Relaxed structures: Cmcm CaAg(111) on R-3m Al4C3(0001)

2 cells of CaAg(111) on 7 of Al4C3(0001), with [1-10] along [10-10]; the film is strained by −1.9% and −4.7% in the plane and +2.9% along its normal. The learned potential PET-MAD placed the film on the substrate, for up to three pairs of terminations. DFT then relaxed up to 6 Å on each side of the interface, with the rest of the substrate held and the rest of the film rigid, and the same atoms of each slab alone.

The interface (16 Ag, 84 Al, 63 C and 16 Ca atoms), relaxed in r2SCAN+rVV10:
179
Lattice="0 5.7685 0 -11.6565 -2.8842 0 0 0 50.4" pbc="T T F"
Al -8.328 -0.966 7.693
Al -4.997 -0.966 7.693
Al -9.993 1.918 7.693
Al -6.662 1.918 7.693
Al -3.332 1.918 7.693
Al -0.002 1.918 7.693
Al -1.667 4.802 7.693
C -9.993 -0.005 7.93
C -6.663 -0.005 7.93
C -3.332 -0.005 7.93
C -8.328 2.879 7.93
C -4.997 2.879 7.93
C -1.667 2.879 7.93
C -0.002 5.763 7.93
Al -9.989 -0.004 9.872
Al -6.659 -0.004 9.872
Al -3.329 -0.004 9.872
Al -11.655 2.881 9.872
Al -8.324 2.881 9.872
Al -4.994 2.881 9.872
Al -1.663 2.881 9.872
C -8.326 -0.965 10.879
C -4.996 -0.965 10.879
C -9.991 1.92 10.879
C -6.661 1.92 10.879
C -3.33 1.919 10.879
C 0 1.919 10.879
C -1.665 4.804 10.879
Al -9.99 -1.928 11.86
Al -11.655 0.957 11.86
Al -8.325 0.957 11.86
Al -4.994 0.957 11.86
Al -1.664 0.957 11.86
Al -6.66 3.841 11.86
Al -3.329 3.841 11.86
C -9.991 -1.923 13.769
C -8.326 0.961 13.769
C -4.996 0.961 13.769
C -1.665 0.961 13.769
C -6.661 3.846 13.769
C -3.33 3.846 13.769
C 0 3.846 13.769
Al -8.326 -0.961 14.107
Al -4.996 -0.961 14.107
Al -9.991 1.923 14.107
Al -6.661 1.923 14.107
Al -3.33 1.923 14.107
Al 0 1.923 14.107
Al -1.665 4.807 14.107
Al -9.991 -1.923 15.925
Al -8.326 0.961 15.925
Al -4.996 0.961 15.925
Al -1.665 0.961 15.925
Al -6.661 3.846 15.925
Al -3.33 3.846 15.925
Al 0 3.846 15.925
C -8.326 -0.961 16.262
C -4.996 -0.961 16.262
C -9.991 1.923 16.262
C -6.661 1.923 16.262
C -3.33 1.923 16.262
C 0 1.923 16.262
C -1.665 4.807 16.262
Al -8.326 -0.961 18.175
Al -4.996 -0.961 18.175
Al -9.991 1.923 18.175
Al -6.661 1.923 18.175
Al -3.33 1.923 18.175
Al 0 1.923 18.175
Al -1.665 4.807 18.175
C -9.991 -1.923 19.166
C -8.326 0.961 19.166
C -4.996 0.961 19.166
C -1.665 0.961 19.166
C -6.661 3.846 19.166
C -3.33 3.846 19.166
C 0 3.846 19.166
Al -9.991 0 20.157
Al -6.661 0 20.157
Al -3.33 0 20.157
Al 0 0 20.157
Al -8.326 2.884 20.157
Al -4.996 2.884 20.157
Al -1.665 2.884 20.157
C -9.991 0 22.069
C -6.661 0 22.069
C -3.33 0 22.069
C 0 0 22.069
C -8.326 2.884 22.069
C -4.996 2.884 22.069
C -1.665 2.884 22.069
Al -9.991 -1.923 22.406
Al -8.326 0.961 22.406
Al -4.996 0.961 22.406
Al -1.665 0.961 22.406
Al -6.661 3.846 22.406
Al -3.33 3.846 22.406
Al 0 3.846 22.406
Al -9.991 0 24.225
Al -6.661 0 24.225
Al -3.33 0 24.225
Al 0 0 24.225
Al -8.326 2.884 24.225
Al -4.996 2.884 24.225
Al -1.665 2.884 24.225
C -9.991 -1.923 24.562
C -8.326 0.961 24.562
C -4.996 0.961 24.562
C -1.665 0.961 24.562
C -6.661 3.846 24.562
C -3.33 3.846 24.562
C 0 3.846 24.562
Al -9.951 -1.938 26.473
Al -8.339 0.928 26.486
Al -11.646 0.993 26.476
Al -5.016 0.96 26.473
Al -1.687 0.975 26.47
Al -6.676 3.85 26.482
Al -3.342 3.85 26.471
C -9.975 0.001 27.47
C -6.672 -0.017 27.476
C -3.342 0.014 27.465
C -8.334 2.883 27.485
C -5.009 2.889 27.456
C -1.679 2.897 27.467
C -0.001 5.762 27.453
Al -11.614 -0.979 28.365
Al -3.389 1.931 28.445
Al -1.682 4.839 28.446
Al -5.013 -0.958 28.469
Al -9.966 1.94 28.516
Al -6.689 1.913 28.467
Al -8.325 -0.991 28.557
C -11.654 -0.988 30.255
C -4.974 -0.943 30.404
C -6.665 1.912 30.379
C -3.333 1.96 30.393
Al -1.628 2.847 30.39
C -1.697 4.78 30.402
C -8.347 -0.962 30.529
C -10.015 1.944 30.467
Al -3.32 0.05 30.648
Al -0.046 0.012 30.641
Al -10.05 0.015 30.668
Al -6.646 0.011 30.73
Al -5.022 2.884 30.674
Al -8.308 2.839 30.898
Ag -11.573 -0.752 32.757
Ag -5.704 4.086 32.935
Ca -2.68 3.733 32.971
Ca -8.505 -0.595 33.196
Ca -5.039 1.086 33.603
Ca -10.766 2.148 33.623
Ag -1.978 0.726 33.818
Ag -7.755 2.327 33.804
Ag -3.258 2.383 35.758
Ag -9.103 -1.998 35.865
Ca -0.194 2.292 35.855
Ca -6.009 3.863 35.947
Ca -2.612 -0.51 36.64
Ca -8.424 0.925 36.7
Ag -5.361 0.954 36.848
Ag -11.22 2.292 36.855
Ag -0.905 1.036 38.773
Ag -6.733 2.478 38.773
Ca -9.498 -1.901 38.984
Ca -3.67 2.425 38.984
Ca -6.071 -0.425 39.669
Ca -0.243 3.902 39.669
Ag -2.998 -0.475 39.864
Ag -8.826 0.967 39.864
Ag -4.355 1.137 41.77
Ag -10.183 2.58 41.77
Ca -1.292 1.086 41.948
Ca -7.12 2.528 41.948
Ca -9.51 -0.347 42.628
Ca -3.682 3.98 42.628
Ag -6.45 -0.373 42.756
Ag -0.622 3.954 42.756

The strained slab of Cmcm CaAg(111) alone (16 Ag and 16 Ca atoms), relaxed in r2SCAN+rVV10:
32
Lattice="0 5.7685 0 -11.6565 -2.8842 0 0 0 23.04" pbc="T T F"
Ag -11.577 -0.558 6.595
Ca -8.511 -0.591 6.645
Ca -2.683 3.735 6.642
Ag -5.75 3.765 6.595
Ca -5.081 0.864 7.387
Ca -10.909 2.307 7.388
Ag -2.005 0.816 7.565
Ag -7.833 2.257 7.569
Ag -9.175 -1.899 9.446
Ag -3.347 2.428 9.442
Ca -0.276 2.381 9.659
Ca -6.104 3.824 9.659
Ca -2.663 -0.471 10.344
Ca -8.491 0.97 10.346
Ag -5.42 0.938 10.558
Ag -11.249 2.379 10.559
Ag -0.97 1.083 12.473
Ag -6.798 2.525 12.473
Ca -9.563 -1.854 12.684
Ca -3.735 2.472 12.684
Ca -6.136 -0.377 13.369
Ca -0.308 3.949 13.369
Ag -3.063 -0.428 13.564
Ag -8.892 1.014 13.564
Ag -4.42 1.185 15.469
Ag -10.248 2.627 15.469
Ca -1.357 1.133 15.647
Ca -7.185 2.575 15.647
Ca -9.575 -0.299 16.328
Ca -3.747 4.027 16.328
Ag -6.515 -0.325 16.456
Ag -0.687 4.001 16.456
